Ag2HgSiTe2Se2 (Pc)

Ag2HgSiTe2Se2 was modelled from Ag2HgSiS4 (Pmn21; itself a constructed crystal) by replacing S by Te, then replacing 50% of the Te by Se in an ordered pattern.

The geometry is from PBEsol (our DFT code, 420 eV cutoff) under symmetry constraints. Single-point runs followed with the hybrid HSE06 (VASP). Values from the hybrid r2SCANh+SOC (our DFT code) follow a separate relaxation.

Computing times, on virtual CPUs of a shared AMD EPYC server
Method | k-points | One run
PBEsol (our DFT code) | 3×4×4 | 1.9 min on 1 CPU
r2SCAN (our DFT code) | 3×4×4 | 68 s on 2 CPUs
TASK (VASP) | 3×4×4 | not given
HSE06 (VASP) | 2×2×2 | not given
r2SCANh+SOC (our DFT code) | 2×3×3 | 5.7 min on 16 CPUs
One run is the wall time to compute the 16-atom cell from scratch, at fixed geometry with those k-points, plus any analysis of its bands, orbitals and charges, which differs between methods. Semilocal runs correct the energies, forces and stresses of r2SCANh+SOC (our DFT code) for a coarse k-mesh, and a single run's time leaves them out.

r2SCANh is a global hybrid on r2SCAN.

{"space_group": "Pc (No. 7)", "abc_angstrom": [7.123, 7.32, 11.02], "angles": [90, 129.92, 90], "sites": [["Si", "2a", 0.9873, 0.3359, 0.014], ["Se", "2a", 0.8629, 0.3697, 0.4948], ["Te", "2a", 0.3135, 0.6995, 0.4869], ["Se", "2a", 0.116, 0.1826, 0.2374], ["Te", "2a", 0.6448, 0.146, 0.7768], ["Ag", "2a", 0.2105, 0.1596, 0.7177], ["Ag", "2a", 0.7713, 0.2047, 0.2523], ["Hg", "2a", 0.5068, 0.6414, 0.0201]]}

Property | PBEsol | HSE06 | r2SCANh+SOC
Band gap (eV) | 0.17 | 1.03 | 0.92
Formation energy (eV/atom) | −0.148 | n/a | n/a
Volume per atom (Å³) | 27.54 | n/a | 28.33

The PBEsol gap is so narrow that the bands may be crossed or inverted.

At 0 K, PBEsol finds no imaginary vibration at the zone centre, though r2SCAN in our DFT code finds a vibration that is very soft or unstable. Its PBEsol energy of mixing from Ag2HgSiTe4 and Ag2HgSiSe4 in the Pmn21 structure is +4 meV/atom.